Relaxed structures from a DFT study of a free-standing (100) film of 6 cation layers cut from β (C2/m) Ga2O3; indexed on a 12.2 × 3.0 × 5.8 Å cell, 2×1 cell, with 2 HCl taken up on each face per 35 Å² cell

They can include metastable forms, forms that only their symmetry keeps from distorting, and reference structures, such as a clean host or a free molecule. Many lattices were held, and may come from another functional. Learned potentials proposed many of the starting structures, and made any amorphous part.

A film (4 Cl, 24 Ga, 4 H and 36 O atoms), relaxed in r2SCAN+rVV10:
68
Lattice="6.0842 0 0 0 5.8131 0 0 0 34.7" pbc="T T F"
H 0.864 3.439 7.004
Cl 3.037 3.371 7.013
H 5.324 3.529 7.044
O 0.04 3.128 7.43
Cl 4.568 1.072 8.732
O 1.531 1.753 9.345
Ga 2.924 3.092 9.326
Ga 0.137 3.058 9.458
O 1.512 4.383 9.461
O 4.582 3.969 9.555
Ga 1.531 0.192 10.31
Ga 4.57 5.535 10.495
O 0.026 0.065 11.388
O 3.032 0.065 11.389
O 0.018 2.836 11.42
O 3.039 2.851 11.383
Ga 4.557 2.855 12.425
Ga 1.543 2.897 12.454
O 4.57 4.496 13.294
Ga 0.016 5.704 13.316
Ga 3.04 5.705 13.318
O 1.529 4.486 13.388
O 1.531 1.306 13.467
O 4.568 1.298 13.465
O 0.001 0.122 15.294
O 3.054 0.122 15.297
O 0.003 2.743 15.389
O 3.051 2.745 15.387
Ga 1.527 1.542 15.451
Ga 4.568 1.536 15.452
Ga 0.006 4.348 16.282
Ga 3.048 4.348 16.283
O 1.527 4.387 17.316
O 4.569 4.386 17.32
O 1.527 1.388 17.382
O 4.569 1.388 17.385
Ga 0.006 1.427 18.418
Ga 3.048 1.427 18.419
Ga 1.527 4.24 19.249
Ga 4.569 4.232 19.25
O 0.009 3.03 19.314
O 3.045 3.031 19.313
O 0.012 5.652 19.404
O 3.044 5.652 19.407
O 1.526 4.475 21.236
O 4.574 4.467 21.234
O 4.573 1.287 21.312
Ga 3.06 0.069 21.385
Ga 6.083 0.068 21.383
O 1.529 1.277 21.407
Ga 4.586 2.876 22.248
Ga 1.516 2.918 22.275
O 3.06 2.937 23.281
O 6.083 2.921 23.318
O 3.07 5.708 23.313
O 6.075 5.708 23.312
Ga 1.529 0.237 24.205
Ga 4.575 5.58 24.391
O 1.541 1.802 25.145
O 4.554 1.389 25.24
Ga 3.179 2.714 25.242
Ga 5.966 2.679 25.375
O 4.574 4.019 25.355
Cl 1.526 4.699 25.968
O 3.083 2.644 27.27
H 2.283 2.242 27.655
H 3.907 2.332 27.696
Cl 6.081 2.398 27.688

A film (4 Cl, 24 Ga, 4 H and 36 O atoms), relaxed in r2SCAN+rVV10:
68
Lattice="6.0842 0 0 0 5.8131 0 0 0 34.8" pbc="T T F"
H 0.853 3.446 7.01
Cl 3.027 3.382 7.014
H 5.313 3.536 7.05
O 0.029 3.132 7.434
Cl 4.555 1.076 8.737
O 1.519 1.754 9.346
Ga 2.913 3.093 9.326
Ga 0.125 3.059 9.462
O 1.501 4.384 9.463
O 4.571 3.972 9.558
Ga 1.522 0.193 10.312
Ga 4.56 5.535 10.5
O 0.017 0.064 11.39
O 3.021 0.064 11.392
O 0.005 2.834 11.422
O 3.027 2.849 11.385
Ga 4.544 2.848 12.428
Ga 1.53 2.891 12.456
O 4.558 4.49 13.296
Ga 0.006 5.697 13.318
Ga 3.029 5.698 13.321
O 1.518 4.479 13.392
O 1.52 1.3 13.47
O 4.557 1.291 13.468
O 3.043 0.113 15.3
O 6.074 0.112 15.297
O 3.041 2.734 15.39
O 6.076 2.733 15.391
Ga 1.517 1.533 15.455
Ga 4.559 1.524 15.456
Ga 3.037 4.337 16.284
Ga 6.08 4.337 16.283
O 1.516 4.374 17.319
O 4.559 4.375 17.322
O 1.516 1.376 17.385
O 4.559 1.376 17.389
Ga 3.038 1.414 18.423
Ga 6.08 1.415 18.423
O 3.034 3.018 19.317
O 6.082 3.019 19.316
Ga 1.516 4.226 19.252
Ga 4.558 4.221 19.253
O 0.001 5.64 19.411
O 3.031 5.639 19.409
O 1.517 4.462 21.24
O 4.556 4.454 21.238
O 4.556 1.273 21.318
Ga 3.046 0.053 21.39
Ga 6.07 0.056 21.39
O 1.518 1.264 21.417
Ga 1.531 2.907 22.283
Ga 4.547 2.863 22.252
O 3.051 2.917 23.321
O 6.069 2.922 23.288
O 3.054 5.686 23.321
O 6.06 5.697 23.319
Ga 1.517 0.226 24.212
Ga 4.556 5.563 24.398
O 1.516 1.795 25.143
O 4.558 1.377 25.235
Ga 5.949 2.68 25.25
Ga 3.166 2.676 25.376
O 4.568 4.005 25.372
Cl 1.489 4.693 25.98
O 6.075 2.389 27.25
H 0.84 2.525 27.712
Cl 3.058 2.507 27.707
H 5.293 2.606 27.79

A film (4 Cl, 24 Ga, 4 H and 36 O atoms), relaxed in r2SCAN+rVV10:
68
Lattice="6.0842 0 0 0 5.8131 0 0 0 34.9" pbc="T T F"
H 2.252 3.143 7.014
Cl 0.019 3.237 7.095
H 3.883 3.22 7.088
O 3.035 3.355 7.553
Cl 4.536 1.059 8.831
O 1.529 1.746 9.433
Ga 0.126 3.073 9.426
Ga 2.911 3.07 9.554
O 1.519 4.373 9.566
O 4.562 3.956 9.66
Ga 1.518 0.187 10.404
Ga 4.563 5.522 10.597
O 0.017 0.064 11.485
O 3.02 0.053 11.486
O 0.012 2.835 11.482
O 3.031 2.829 11.516
Ga 4.576 2.844 12.52
Ga 1.508 2.888 12.553
O 4.564 4.487 13.386
Ga 0.008 5.698 13.415
Ga 3.031 5.694 13.415
O 1.518 4.477 13.487
O 1.518 1.297 13.567
O 4.563 1.288 13.564
O 3.047 0.111 15.393
O 6.077 0.112 15.395
O 3.044 2.733 15.488
O 6.079 2.734 15.487
Ga 1.52 1.532 15.55
Ga 4.562 1.524 15.551
Ga 3.041 4.337 16.383
Ga 6.083 4.338 16.383
O 1.52 4.378 17.417
O 4.562 4.378 17.421
O 1.52 1.379 17.481
O 4.562 1.378 17.485
Ga 3.041 1.417 18.519
Ga 6.083 1.418 18.519
O 0.001 3.022 19.414
O 3.038 3.021 19.415
Ga 1.52 4.229 19.351
Ga 4.562 4.224 19.351
O 0.005 5.644 19.509
O 3.034 5.643 19.507
O 1.521 4.467 21.339
O 4.56 4.459 21.335
O 4.559 1.279 21.415
Ga 3.049 0.059 21.487
Ga 6.073 0.062 21.488
O 1.521 1.269 21.517
Ga 4.549 2.868 22.349
Ga 1.533 2.913 22.383
O 3.054 2.921 23.42
O 6.072 2.927 23.386
O 3.059 5.691 23.417
O 6.061 5.703 23.416
Ga 1.521 0.232 24.304
Ga 4.559 5.567 24.499
O 1.519 1.798 25.241
O 4.561 1.38 25.336
Ga 5.952 2.684 25.348
Ga 3.168 2.68 25.477
O 4.571 4.008 25.47
Cl 1.492 4.696 26.07
O 6.077 2.396 27.349
H 0.84 2.535 27.813
Cl 3.061 2.52 27.808
H 5.293 2.612 27.886
